Relaxed surfaces of Hf2ZnB2 (P-6m2)

Miller indices refer to the conventional cell with roughly a = 3.1 Å, c = 7.7 Å. A slab's termination, or an adsorbate's site, needn't be the most stable one. Unless it was free, the lattice is the bulk crystal's, which may come from another functional.

A (10-14) slab (14 B, 14 Hf and 7 Zn atoms), relaxed in r2SCAN with the first 12 atoms held:
35
Lattice="3.1362 0 0 0 13.5448 0 0 0 26.6305" pbc="T T F"
Hf 0 12.045 11.549
B 0 0.963 11.825
B 1.568 0.237 12.366
Zn 1.568 7.009 12.366
Hf 1.568 2.7 12.642
Hf 1.568 9.866 13.171
B 1.568 12.329 13.447
Zn 0 4.831 13.988
B 0 11.603 13.988
Hf 0 0.521 14.264
Hf 0 7.687 14.793
B 0 10.151 15.069
Hf 0 2.946 8.379
B 0 5.377 8.734
Zn 0 12.098 8.813
B 1.568 4.66 9.136
Hf 1.568 7.023 9.255
Hf 1.568 0.769 9.885
Zn 1.568 10.153 9.934
B 1.568 3.221 10.25
B 0 2.462 10.747
Hf 0 4.942 11.07
Zn 0 8.581 11.123
B 1.568 9.419 15.614
Zn 1.568 2.646 15.684
Hf 1.568 11.878 15.897
Hf 1.568 5.449 16.33
B 1.568 7.918 16.672
Zn 0 0.611 17.094
B 0 7.179 17.194
Hf 0 9.627 17.533
Hf 0 3.36 18.182
B 0 5.713 18.236
B 1.568 5.023 18.676
Hf 1.568 7.424 19.049

A (10-17) slab (20 B, 20 Hf and 10 Zn atoms), relaxed in r2SCAN with the first 24 atoms held:
50
Lattice="3.1362 0 0 1.5681 20.6617 0 0 0 28.0769" pbc="T T F"
Zn 1.568 10.665 11.753
B 1.568 20.579 11.93
Hf 3.136 3.912 12.07
Hf 3.136 15.751 12.145
B 3.136 19.746 12.285
Zn 3.136 8.165 12.817
B 3.136 18.08 12.994
Hf 1.568 1.413 13.134
Hf 1.568 13.251 13.208
B 1.568 17.246 13.348
Zn 1.568 5.666 13.88
B 1.568 15.58 14.057
Hf 1.568 19.575 14.197
Hf 3.136 10.752 14.272
B 3.136 14.747 14.412
Zn 3.136 3.167 14.943
B 3.136 13.081 15.12
Hf 1.568 8.253 15.335
Hf 3.136 17.076 15.26
B 1.568 12.248 15.475
Zn 1.568 0.667 16.007
B 1.568 10.582 16.184
Hf 1.568 14.577 16.324
Hf 3.136 5.754 16.398
Zn 1.568 18.75 8.473
Hf 3.136 2.64 9.021
Zn 3.136 16.601 9.292
Hf 1.568 0.151 9.989
B 3.136 4.96 9.97
Zn 1.568 14.63 10.045
B 1.568 4.145 10.143
B 1.568 2.456 10.896
Hf 1.568 6.423 10.916
Zn 3.136 12.72 10.885
Hf 1.568 18.232 11.1
B 3.136 1.603 11.208
B 3.136 9.751 16.549
Zn 1.568 18.986 16.965
B 3.136 8.068 17.249
Hf 1.568 3.228 17.353
Hf 3.136 12.071 17.38
B 1.568 7.237 17.609
B 1.568 5.529 18.278
Hf 1.568 9.557 18.444
Hf 3.136 0.746 18.626
B 3.136 4.688 18.608
B 3.136 3.014 19.267
B 1.568 2.234 19.516
Hf 3.136 6.985 19.51
Hf 1.568 4.485 20.464

A (10-16) slab (18 B, 18 Hf and 9 Zn atoms), relaxed in r2SCAN with the first 20 atoms held:
45
Lattice="3.1362 0 0 0 18.1935 0 0 0 27.7869" pbc="T T F"
Hf 0 4.173 11.834
B 0 0.176 11.928
Zn 0 8.462 12.33
B 1.568 17.559 12.33
Hf 1.568 13.562 12.424
Hf 1.568 1.74 13.041
B 1.568 15.937 13.135
Zn 1.568 6.029 13.538
B 0 15.126 13.538
Hf 0 11.13 13.632
Hf 0 17.5 14.249
B 0 13.504 14.343
Zn 0 3.596 14.745
B 1.568 12.693 14.745
Hf 1.568 8.697 14.839
Hf 1.568 15.068 15.457
B 1.568 11.071 15.55
Zn 1.568 1.163 15.953
Hf 0 6.264 16.047
B 0 10.26 15.953
Zn 0 16.348 8.588
Hf 0 2.724 8.866
Zn 1.568 14.25 9.514
B 0 5.098 9.676
B 1.568 4.294 9.89
Hf 1.568 0.297 9.977
Zn 0 12.326 10.396
Hf 1.568 6.606 10.55
B 1.568 2.65 10.749
B 0 1.816 11.108
Hf 0 15.977 11.237
Zn 1.568 10.378 11.332
Hf 0 12.622 16.671
B 0 8.624 16.761
Zn 0 17.073 17.046
Hf 1.568 3.793 17.15
B 1.568 7.815 17.167
B 1.568 6.147 17.936
Hf 1.568 10.182 17.865
B 0 5.328 18.315
Hf 0 1.393 18.566
B 0 3.695 19.073
Hf 0 7.674 19.079
B 1.568 2.932 19.371
Hf 1.568 5.234 20.179

A (10-16) slab (28 B, 28 Hf and 14 Zn atoms), relaxed in r2SCAN with the first 19 atoms held:
70
Lattice="3.1362 0 0 0 18.1935 0 0 0 33.8248" pbc="T T F"
Zn 0 3.596 14.745
B 1.568 12.693 14.745
Hf 1.568 8.697 14.839
Hf 1.568 15.068 15.457
B 1.568 11.071 15.55
Zn 1.568 1.163 15.953
Hf 0 6.264 16.047
B 0 10.26 15.953
Hf 0 12.635 16.664
B 0 8.638 16.758
B 1.568 7.827 17.161
Zn 0 16.924 17.161
Hf 1.568 3.831 17.254
Hf 1.568 10.202 17.872
B 1.568 6.205 17.966
B 0 5.395 18.368
Zn 1.568 14.491 18.368
Hf 0 1.398 18.462
Hf 0 7.769 19.079
Zn 0 16.378 8.594
Hf 0 2.78 8.924
Zn 1.568 14.179 9.57
B 0 5.109 9.756
Hf 1.568 0.339 9.985
B 1.568 4.32 9.991
Hf 1.568 6.642 10.54
Zn 0 12.199 10.471
B 1.568 2.69 10.815
B 0 1.854 11.153
Hf 0 15.982 11.23
Zn 1.568 10.171 11.405
B 0 0.193 11.934
Hf 0 4.223 11.952
B 1.568 17.56 12.306
Zn 0 8.31 12.415
Hf 1.568 13.536 12.427
Hf 1.568 1.717 13.077
B 1.568 15.936 13.14
Zn 1.568 6.217 13.446
B 0 15.113 13.524
Hf 0 11.121 13.636
Hf 0 17.502 14.24
B 0 13.506 14.354
B 0 3.766 19.169
Zn 0 12.091 19.528
B 1.568 2.958 19.583
Hf 1.568 17.167 19.68
Hf 1.568 5.335 20.275
B 1.568 1.34 20.393
Zn 1.568 9.692 20.662
B 0 0.532 20.803
Hf 0 14.728 20.869
Hf 0 2.909 21.505
B 0 17.095 21.595
Hf 1.568 12.296 21.998
B 1.568 16.287 22.006
Zn 0 7.046 22.109
Hf 1.568 0.454 22.723
B 1.568 14.638 22.777
Zn 1.568 4.869 23.11
Hf 0 9.778 23.104
B 0 13.819 23.168
B 0 12.142 23.9
Hf 0 16.181 23.908
B 1.568 11.323 24.271
Hf 1.568 7.386 24.628
B 1.568 9.701 25.032
Hf 1.568 13.658 25.07
B 0 8.951 25.35
Hf 0 11.231 26.147

A (10-15) slab (16 B, 16 Hf and 8 Zn atoms), relaxed in r2SCAN with the first 17 atoms held:
40
Lattice="3.1362 0 0 1.5681 15.8068 0 0 0 27.3419" pbc="T T F"
Hf 3.136 4.492 11.502
Zn 3.136 8.806 11.67
B 3.136 0.514 11.901
B 3.136 15.543 12.365
Hf 3.136 11.565 12.764
Hf 1.568 2.158 12.892
Zn 1.568 6.473 13.06
B 3.136 13.987 13.291
B 1.568 13.21 13.755
Hf 1.568 9.232 14.153
Hf 1.568 15.631 14.282
Zn 3.136 4.139 14.45
B 1.568 11.654 14.681
B 3.136 10.876 15.144
Hf 3.136 6.898 15.543
Hf 3.136 13.298 15.672
Zn 1.568 1.806 15.839
Hf 3.136 2.821 8.657
Zn 1.568 14.219 8.654
B 3.136 5.253 9.278
B 1.568 4.464 9.551
Zn 3.136 12.282 9.596
Hf 1.568 0.491 9.955
Hf 1.568 6.816 10.045
B 1.568 2.895 10.54
Zn 1.568 10.496 10.581
B 3.136 2.09 10.962
Hf 1.568 13.882 11.387
B 3.136 9.308 16.076
B 1.568 8.532 16.543
Hf 1.568 4.523 16.83
Hf 1.568 10.939 17.07
Zn 1.568 15.42 17.101
B 1.568 6.93 17.438
B 3.136 6.142 17.876
Hf 3.136 2.239 18.423
Hf 3.136 8.541 18.463
B 3.136 4.57 18.756
B 1.568 3.832 19.109
Hf 1.568 6.186 19.743

A (10-13) slab (12 B, 12 Hf and 6 Zn atoms), relaxed in r2SCAN with the first 10 atoms held:
30
Lattice="3.1362 0 0 1.5681 11.4814 0 0 0 25.5244" pbc="T T F"
Zn 1.568 7.626 11.327
B 3.136 1.564 11.646
Hf 1.568 10.568 11.72
Hf 1.568 3.399 12.209
B 1.568 0.922 12.284
Zn 3.136 5.699 13.241
Hf 3.136 8.641 13.634
B 3.136 11.118 13.559
Hf 3.136 1.472 14.123
B 1.568 10.476 14.197
Hf 3.136 3.02 7.96
B 3.136 5.485 7.957
Hf 1.568 7.193 8.218
B 1.568 4.831 8.459
Zn 1.568 10.46 8.598
Hf 1.568 1.08 9.769
B 1.568 3.57 9.766
Zn 3.136 8.952 9.843
Hf 3.136 5.394 10.332
B 3.136 2.893 10.366
Zn 1.568 3.771 15.249
Hf 1.568 6.654 15.481
B 1.568 9.152 15.469
B 3.136 8.491 16.087
Hf 3.136 10.978 16.08
Zn 3.136 1.962 16.901
B 3.136 7.194 17.336
Hf 3.136 4.851 17.591
B 1.568 6.572 17.87
Hf 1.568 9.007 17.888

A (10-17) slab (20 B, 20 Hf and 10 Zn atoms), relaxed in r2SCAN with the first 22 atoms held:
50
Lattice="3.1362 0 0 1.5681 20.6617 0 0 0 27.368" pbc="T T F"
B 1.568 15.58 11.539
Hf 1.568 19.575 11.679
Hf 3.136 10.752 11.753
B 3.136 14.747 11.893
Zn 3.136 3.167 12.425
B 3.136 13.081 12.602
Hf 3.136 17.076 12.742
Hf 1.568 8.253 12.817
B 1.568 12.248 12.956
Zn 1.568 0.667 13.488
B 1.568 10.582 13.665
Hf 1.568 14.577 13.805
Hf 3.136 5.754 13.88
B 3.136 9.749 14.02
Zn 1.568 18.83 14.551
B 3.136 8.082 14.729
Hf 1.568 3.254 14.943
Hf 3.136 12.078 14.869
B 1.568 7.249 15.083
Zn 3.136 16.331 15.615
B 1.568 5.583 15.792
Hf 1.568 9.578 15.932
Hf 1.568 0.17 7.608
B 1.568 2.445 8.54
Hf 1.568 18.348 8.573
B 3.136 1.657 8.767
Hf 3.136 3.944 9.37
B 1.568 20.654 9.478
Hf 3.136 15.774 9.635
B 3.136 19.807 9.791
B 3.136 18.1 10.486
Hf 1.568 1.472 10.697
Hf 1.568 13.259 10.703
B 1.568 17.257 10.819
Zn 3.136 6.84 10.879
Zn 1.568 4.978 11.543
Hf 3.136 0.714 15.909
B 3.136 4.736 16.148
Zn 1.568 14.157 16.457
B 3.136 3.023 16.83
Hf 3.136 7.068 16.977
Hf 3.136 18.894 17.141
B 1.568 2.173 17.153
B 1.568 0.491 17.84
Hf 1.568 4.474 18.07
Zn 3.136 10.379 18.077
B 1.568 20.372 18.078
Zn 1.568 8.54 18.93
Hf 3.136 1.98 19.013
Zn 3.136 6.453 19.603

A (10-17) slab (30 B, 30 Hf and 15 Zn atoms), relaxed in r2SCAN with the first 20 atoms held:
75
Lattice="3.1362 0 0 1.5681 20.6617 0 0 0 32.6846" pbc="T T F"
Zn 1.568 18.83 14.551
B 3.136 8.082 14.729
Hf 1.568 3.254 14.943
Hf 3.136 12.078 14.869
B 1.568 7.249 15.083
Zn 3.136 16.331 15.615
B 1.568 5.583 15.792
Hf 1.568 9.578 15.932
Hf 3.136 0.755 16.007
B 3.136 4.75 16.146
Zn 1.568 13.831 16.678
B 3.136 3.084 16.855
Hf 3.136 7.079 16.995
Hf 3.136 18.917 17.07
B 1.568 2.251 17.21
Zn 3.136 11.332 17.741
B 1.568 0.585 17.919
Hf 1.568 4.58 18.058
Hf 1.568 16.418 18.133
B 1.568 20.413 18.273
Hf 1.568 0.13 7.591
B 1.568 2.401 8.53
Hf 1.568 18.308 8.554
B 3.136 1.615 8.76
Hf 3.136 3.88 9.418
B 1.568 20.599 9.452
Hf 3.136 15.748 9.62
B 3.136 19.757 9.773
B 3.136 18.066 10.464
Hf 1.568 1.385 10.68
Hf 1.568 13.244 10.693
B 1.568 17.232 10.802
Zn 3.136 6.292 11.131
B 1.568 15.571 11.528
Hf 3.136 10.752 11.743
Hf 1.568 19.544 11.673
Zn 1.568 4.118 11.932
B 3.136 14.738 11.876
B 3.136 13.077 12.603
Hf 3.136 17.074 12.73
Hf 1.568 8.245 12.803
Zn 3.136 2.181 12.882
B 1.568 12.239 12.948
Zn 1.568 0.25 13.652
B 1.568 10.58 13.669
Hf 1.568 14.569 13.796
Hf 3.136 5.732 13.893
B 3.136 9.74 14.004
Zn 1.568 8.925 18.677
B 1.568 18.748 18.989
Hf 3.136 2.101 19.101
Hf 3.136 13.89 19.181
B 3.136 17.907 19.344
B 3.136 16.212 20.035
Zn 3.136 6 20.068
Hf 1.568 11.382 20.191
Hf 3.136 20.246 20.224
B 1.568 15.377 20.401
Zn 1.568 3.844 20.947
Hf 3.136 8.77 21.14
B 1.568 13.683 21.077
Hf 1.568 17.703 21.244
B 3.136 12.837 21.419
Zn 3.136 1.702 21.758
B 3.136 11.107 22.068
Hf 3.136 15.163 22.3
B 1.568 10.262 22.386
Hf 1.568 6.32 22.533
B 1.568 8.605 23.093
Hf 1.568 12.561 23.325
B 3.136 7.845 23.372
Zn 3.136 17.984 23.514
Hf 3.136 10.092 24.26
Zn 1.568 16.237 24.499
Zn 3.136 14.23 24.997

A (20-25) slab (20 B, 20 Hf and 10 Zn atoms), relaxed in r2SCAN with the first 20 atoms held:
50
Lattice="3.1362 0 0 1.5681 21.1222 0 0 0 25.0547" pbc="T T F"
B 1.568 9.875 10.62
Zn 1.568 4.449 10.794
Hf 1.568 7.414 10.919
Hf 3.136 11.754 11.015
B 3.136 9.293 11.314
B 1.568 19.563 11.661
Zn 1.568 14.137 11.834
Hf 1.568 17.102 11.959
Hf 1.568 0.32 12.055
B 3.136 18.981 12.354
B 3.136 8.129 12.701
Zn 3.136 2.703 12.874
Hf 3.136 5.668 12.999
Hf 1.568 10.007 13.096
B 1.568 7.547 13.394
B 3.136 17.817 13.741
Zn 3.136 12.391 13.914
Hf 3.136 15.356 14.039
Hf 1.568 19.695 14.136
B 1.568 17.235 14.434
B 3.136 2.029 7.659
Hf 1.568 3.75 7.835
Hf 1.568 20.68 7.867
B 1.568 1.397 8.205
B 3.136 11.623 8.646
Hf 1.568 13.351 8.76
Hf 3.136 9.126 8.909
Zn 1.568 16.705 8.86
Zn 3.136 5.883 9.052
B 1.568 11.005 9.19
B 1.568 0.257 9.618
Hf 3.136 18.894 9.845
Hf 3.136 2.114 10.031
Zn 3.136 15.286 10.204
B 1.568 20.757 10.271
B 1.568 6.356 14.785
Zn 1.568 0.967 15.033
Hf 1.568 3.873 15.013
Hf 3.136 8.231 15.214
B 3.136 5.751 15.453
Zn 1.568 10.795 15.795
B 1.568 16.068 15.846
Hf 3.136 17.936 16.184
Hf 1.568 13.722 16.252
B 3.136 15.473 16.413
B 3.136 4.572 16.817
Zn 1.568 20.467 16.857
Hf 1.568 6.425 17.202
Hf 3.136 2.258 17.261
B 1.568 3.999 17.402

A (11-27) slab (44 B, 44 Hf and 22 Zn atoms), relaxed in r2SCAN with the first 44 atoms held:
110
Lattice="10.8643 0 0 2.7161 13.6353 0 0 0 25.2328" pbc="T T F"
B 3.621 2.399 10.756
B 5.432 2.399 10.756
B 9.054 2.399 10.756
B 10.864 2.399 10.756
Hf 4.527 4.666 11.188
Hf 9.959 4.666 11.188
Zn 2.716 8.586 11.221
Zn 8.148 8.586 11.221
Hf 4.527 12.506 11.254
Hf 9.959 12.506 11.254
B 0.905 1.137 11.686
B 2.716 1.137 11.686
B 6.337 1.137 11.686
B 8.148 1.137 11.686
Hf 1.811 3.403 12.119
Hf 7.243 3.403 12.119
Zn 5.432 7.323 12.151
Zn 10.864 7.323 12.151
Hf 7.243 11.243 12.184
Hf 12.675 11.243 12.184
B 2.716 13.51 12.616
B 6.337 13.51 12.616
B 8.148 13.51 12.616
B 11.77 13.51 12.616
Hf 4.527 2.141 13.049
Hf 9.959 2.141 13.049
Zn 2.716 6.061 13.082
Zn 8.148 6.061 13.082
Hf 4.527 9.981 13.114
Hf 9.959 9.981 13.114
B 3.621 12.247 13.547
B 5.432 12.247 13.547
B 9.054 12.247 13.547
B 10.864 12.247 13.547
Hf 1.811 0.879 13.979
Hf 7.243 0.879 13.979
Zn 5.432 4.799 14.012
Zn 10.864 4.799 14.012
Hf 1.811 8.718 14.044
Hf 7.243 8.718 14.044
B 2.716 10.985 14.477
B 6.337 10.985 14.477
B 8.148 10.985 14.477
B 11.77 10.985 14.477
Hf 1.801 4.043 7.647
Hf 7.231 4.04 7.648
B 2.628 6.245 8.149
B 6.362 6.245 8.156
B 8.071 6.241 8.153
B 11.786 6.249 8.154
Hf 1.778 8.387 8.316
Hf 7.226 8.366 8.324
Hf 4.526 2.718 8.493
Hf 9.955 2.709 8.495
Zn 3.479 12.447 8.633
B 3.591 4.985 8.909
B 5.422 4.974 8.887
B 9.026 4.978 8.905
B 10.85 4.972 8.881
Hf 4.487 7.204 9.22
Hf 9.919 7.211 9.236
Zn 12.079 11.282 9.314
Hf 1.803 1.461 9.357
Hf 7.237 1.469 9.35
Zn 6.285 11.259 9.379
Zn 3.715 10.117 9.555
Zn 8.821 10.394 9.642
B 2.709 3.702 9.848
B 0.903 3.708 9.857
B 6.335 3.705 9.856
B 8.139 3.701 9.853
Hf 4.535 0.148 10.32
Hf 9.952 0.187 10.334
Hf 1.775 5.96 10.378
Hf 7.206 5.962 10.382
Zn 11.125 9.369 10.572
Zn 5.829 9.218 10.673
Zn 3.111 4.162 14.559
Zn 8.409 4.018 14.661
Hf 9.922 7.43 14.846
Hf 4.491 7.418 14.859
Hf 7.252 13.236 14.913
Hf 12.667 13.198 14.898
B 3.62 9.677 15.375
B 5.426 9.683 15.385
B 9.05 9.679 15.377
B 10.855 9.683 15.381
Zn 6.096 2.989 15.59
Zn 1 3.268 15.679
Zn 3.564 2.122 15.861
Zn 9.371 2.108 15.914
Hf 4.519 11.923 15.875
Hf 9.952 11.916 15.884
Hf 1.774 6.183 16.011
Hf 7.199 6.169 15.998
B 6.31 8.399 16.324
B 8.135 8.407 16.348
B 11.739 8.405 16.327
B 2.704 8.415 16.35
Zn 0.765 0.936 16.6
Hf 7.242 10.668 16.739
Hf 12.672 10.674 16.738
Hf 4.506 5.017 16.91
Hf 9.929 4.998 16.917
B 3.643 7.141 17.085
B 5.352 7.143 17.084
B 9.073 7.132 17.07
B 10.778 7.138 17.079
Hf 4.521 9.345 17.586
Hf 9.942 9.341 17.585

A (11-27) slab (44 B, 44 Hf and 22 Zn atoms), relaxed in r2SCAN with the first 44 atoms held:
110
Lattice="5.4321 0 0 0 27.2706 0 0 0 25.2328" pbc="T T F"
B 0 2.399 10.756
B 3.621 2.399 10.756
B 0.905 16.035 10.756
B 2.716 16.035 10.756
Hf 4.527 4.666 11.188
Zn 2.716 8.586 11.221
Hf 1.811 18.301 11.188
Zn 0 22.221 11.221
Hf 4.527 12.506 11.254
Hf 1.811 26.141 11.254
B 0.905 1.137 11.686
B 2.716 1.137 11.686
B 0 14.772 11.686
B 3.621 14.772 11.686
Hf 1.811 3.403 12.119
Hf 4.527 17.039 12.119
Zn 0 7.323 12.151
Hf 1.811 11.243 12.184
Zn 2.716 20.959 12.151
Hf 4.527 24.879 12.184
B 0.905 13.51 12.616
B 2.716 13.51 12.616
B 0 27.145 12.616
B 3.621 27.145 12.616
Hf 4.527 2.141 13.049
Hf 1.811 15.776 13.049
Zn 2.716 6.061 13.082
Hf 4.527 9.981 13.114
Zn 0 19.696 13.082
Hf 1.811 23.616 13.114
B 0 12.247 13.547
B 3.621 12.247 13.547
B 0.905 25.883 13.547
B 2.716 25.883 13.547
Hf 1.811 0.879 13.979
Zn 0 4.799 14.012
Hf 1.811 8.718 14.044
Hf 4.527 14.514 13.979
Zn 2.716 18.434 14.012
Hf 4.527 22.354 14.044
B 0.905 10.985 14.477
B 2.716 10.985 14.477
B 0 24.62 14.477
B 3.621 24.62 14.477
Hf 1.801 4.045 7.643
Hf 4.512 17.676 7.652
B 2.631 6.244 8.151
B 0.924 6.25 8.154
B 3.646 19.886 8.156
B 5.354 19.883 8.153
Hf 1.787 8.378 8.328
Hf 4.509 22.017 8.315
Hf 4.523 2.714 8.491
Hf 1.812 16.35 8.497
Zn 0.677 26.069 8.617
B 3.593 4.981 8.903
B 5.418 4.975 8.881
B 0.878 18.62 8.91
B 2.707 18.611 8.885
Hf 4.483 7.211 9.225
Hf 1.776 20.846 9.233
Hf 4.534 15.105 9.347
Zn 3.755 24.927 9.311
Hf 1.786 1.455 9.355
Zn 0.989 11.278 9.388
Zn 3.533 10.322 9.612
Zn 0.948 23.796 9.586
B 2.707 3.701 9.848
B 0.902 3.707 9.855
B 3.62 17.341 9.859
B 5.425 17.337 9.852
Hf 4.52 0.18 10.335
Hf 1.812 13.8 10.324
Hf 1.773 5.962 10.379
Hf 4.492 19.597 10.381
Zn 0.317 9.271 10.631
Zn 3.095 22.919 10.642
Zn 3.095 4.1 14.591
Zn 0.317 17.749 14.602
Hf 4.492 7.423 14.851
Hf 1.812 13.219 14.908
Hf 1.773 21.057 14.854
Hf 4.52 26.839 14.898
B 3.62 9.678 15.374
B 5.425 9.682 15.381
B 0.902 23.312 15.378
B 2.707 23.319 15.385
Zn 0.948 3.224 15.647
Zn 3.533 16.698 15.62
Zn 0.989 15.742 15.845
Zn 3.755 2.093 15.922
Hf 4.534 11.914 15.886
Hf 1.786 25.564 15.878
Hf 1.776 6.174 16
Hf 4.483 19.808 16.008
B 0.878 8.399 16.323
B 2.707 8.408 16.348
B 3.593 22.038 16.33
B 5.418 22.045 16.352
Zn 0.677 0.95 16.616
Hf 1.812 10.669 16.736
Hf 4.523 24.306 16.742
Hf 4.509 5.002 16.918
Hf 1.787 18.642 16.905
B 3.646 7.133 17.076
B 5.354 7.136 17.08
B 0.924 20.769 17.078
B 2.631 20.775 17.082
Hf 4.512 9.343 17.581
Hf 1.801 22.975 17.59

A (0001) slab (8 B, 8 Hf and 4 Zn atoms), relaxed in r2SCAN:
20
Lattice="3.1362 0 0 0 5.4321 0 0 0 31.1777" pbc="T T F"
Zn 0 5.148 7.781
Hf 0 1.851 9.817
Hf 1.568 4.552 9.885
B 1.568 2.742 11.544
B 0 0.037 11.559
B 1.568 0.94 11.551
B 0 3.647 11.571
Hf 0 1.839 13.24
Hf 1.568 4.558 13.24
Zn 0 0.035 15.588
Zn 1.568 2.751 15.59
Hf 0 1.842 17.938
Hf 1.568 4.556 17.938
B 0 0.026 19.633
B 1.568 0.931 19.607
B 1.568 2.753 19.619
B 0 3.656 19.627
Hf 0 1.836 21.292
Hf 1.568 4.567 21.361
Zn 1.568 2.432 23.397

A (11-27) slab (22 B, 22 Hf and 11 Zn atoms), relaxed in r2SCAN with the first 22 atoms held:
55
Lattice="5.4321 0 0 2.7161 13.6353 0 0 0 27.0607" pbc="T T F"
B 3.621 12.247 11.653
B 5.432 12.247 11.653
Hf 1.811 0.879 12.086
Zn 5.432 4.799 12.119
Hf 1.811 8.718 12.151
B 2.716 10.985 12.584
B 6.337 10.985 12.584
Zn 2.716 3.536 13.049
Hf 7.243 13.252 13.016
Hf 4.527 7.456 13.082
B 3.621 9.723 13.514
B 5.432 9.723 13.514
Hf 4.527 11.989 13.946
Zn 5.432 2.274 13.979
Hf 1.811 6.194 14.012
B 2.716 8.46 14.444
B 6.337 8.46 14.444
Zn 2.716 1.011 14.909
Hf 4.527 4.931 14.942
Hf 7.243 10.727 14.877
B 3.621 7.198 15.375
B 5.432 7.198 15.375
Hf 1.785 1.566 7.663
Hf 4.51 0.176 8.464
B 3.612 2.361 8.895
B 5.393 2.353 8.886
Hf 4.517 12.561 9.367
B 2.692 1.165 9.831
B 0.898 1.171 9.85
Hf 1.777 3.439 10.07
Hf 7.247 11.26 10.291
Zn 6.041 6.677 10.707
B 2.708 13.53 10.741
B 6.335 13.537 10.748
Hf 4.5 2.216 11.124
Hf 4.55 9.965 11.198
Zn 2.976 5.805 11.389
Zn 0.424 0.311 15.482
Hf 4.539 9.451 15.8
Hf 1.777 3.599 15.924
B 2.707 5.922 16.299
B 6.336 5.912 16.29
Zn 6.436 13.023 16.355
Hf 1.805 8.196 16.734
Zn 3.475 11.857 16.921
Hf 4.492 2.381 16.995
B 3.613 4.649 17.191
B 5.41 4.652 17.209
Zn 6.078 10.886 17.536
Hf 4.504 6.891 17.671
B 0.895 3.458 18.152
B 2.673 3.474 18.159
Zn 3.771 9.649 18.341
Hf 1.8 5.646 18.583
Hf 4.505 4.253 19.381

A (11-27) slab (34 B, 34 Hf and 17 Zn atoms), relaxed in r2SCAN with the first 22 atoms held:
85
Lattice="5.4321 0 0 2.7161 13.6353 0 0 0 32.6422" pbc="T T F"
B 2.716 8.46 14.444
B 6.337 8.46 14.444
Zn 2.716 1.011 14.909
Hf 4.527 4.931 14.942
Hf 7.243 10.727 14.877
B 3.621 7.198 15.375
B 5.432 7.198 15.375
Hf 4.527 9.464 15.807
Zn 2.716 13.384 15.84
Hf 1.811 3.669 15.872
B 2.716 5.935 16.305
B 6.337 5.935 16.305
Hf 1.811 8.202 16.737
Hf 4.527 2.406 16.803
Zn 5.432 12.122 16.77
B 3.621 4.673 17.235
B 5.432 4.673 17.235
Hf 1.811 1.144 17.733
Hf 4.527 6.94 17.667
Zn 2.716 10.86 17.7
B 0.905 3.411 18.165
B 2.716 3.411 18.165
Hf 1.875 1.543 7.62
Hf 4.571 0.166 8.429
B 3.698 2.352 8.822
B 5.48 2.351 8.824
Hf 4.567 12.565 9.36
B 0.966 1.167 9.794
B 2.764 1.176 9.806
Hf 1.877 3.421 9.99
Hf 7.275 11.268 10.297
B 2.749 13.557 10.721
B 6.38 13.555 10.718
Hf 4.612 2.273 11.045
Hf 4.535 10.021 11.206
Zn 5.896 5.597 11.583
B 5.454 12.275 11.646
B 3.643 12.283 11.653
Zn 3.463 4.91 12.047
Hf 1.853 0.91 12.051
Hf 1.793 8.706 12.128
B 2.725 10.998 12.574
B 6.349 11.007 12.586
Zn 1.12 3.633 12.903
Hf 7.244 13.268 12.999
Hf 4.516 7.486 13.098
B 3.622 9.742 13.515
B 5.437 9.733 13.505
Zn 3.479 2.791 13.555
Hf 4.522 12.009 13.939
Hf 1.815 6.217 14.017
Zn 5.734 1.801 14.318
Zn 5.65 9.907 18.409
Hf 1.84 5.667 18.586
Hf 7.224 13.489 18.674
B 3.624 2.13 19.081
B 5.429 2.137 19.091
Zn 3.235 8.989 19.109
Hf 4.543 4.424 19.567
Hf 4.502 12.228 19.618
B 0.9 0.852 20.018
B 2.709 0.861 20.033
Zn 6.193 7.906 19.968
Hf 1.808 3.105 20.421
Zn 3.638 7.058 20.551
Hf 7.228 10.956 20.575
B 2.711 13.233 20.975
B 6.327 13.227 20.967
Hf 4.52 1.864 21.383
Zn 1.716 5.749 21.429
Hf 4.554 9.686 21.569
B 3.623 11.979 21.914
B 5.424 11.982 21.92
Hf 1.802 0.657 22.343
Zn 3.174 3.976 22.701
Zn 5.862 3.988 22.673
Hf 1.837 8.439 22.65
B 2.717 10.709 22.827
B 6.351 10.717 22.84
Hf 7.244 12.946 23.268
B 3.654 9.537 23.798
B 5.429 9.533 23.8
Zn 4.633 2.071 23.988
Hf 4.529 11.722 24.211
Hf 7.253 10.328 25.016

A (10-12) slab (12 B, 12 Hf and 6 Zn atoms), relaxed in r2SCAN with the first 10 atoms held:
30
Lattice="3.1362 0 0 0 9.7436 0 0 0 27.0256" pbc="T T F"
B 0 9.063 12.01
Hf 1.568 1.23 12.202
Hf 0 6.648 12.569
Zn 0 3.687 12.761
B 1.568 8.559 12.761
B 1.568 7.549 14.264
Hf 0 9.459 14.457
Hf 1.568 5.134 14.824
Zn 1.568 2.172 15.016
B 0 7.044 15.016
B 0 2.41 7.598
Hf 1.568 4.144 7.662
Hf 0 9.712 8.113
B 1.568 1.841 8.208
Zn 0 5.965 9.277
B 1.568 0.865 9.767
Hf 0 2.751 9.953
Hf 1.568 8.18 10.28
B 0 0.334 10.497
Zn 1.568 4.873 11.007
B 0 5.996 16.524
Hf 1.568 7.908 16.729
Hf 0 3.563 17.028
B 1.568 5.484 17.274
Zn 0 0.67 17.375
B 1.568 4.471 18.769
Hf 0 6.372 18.934
B 0 3.948 19.394
Zn 1.568 8.979 19.35
Hf 1.568 2.205 19.458
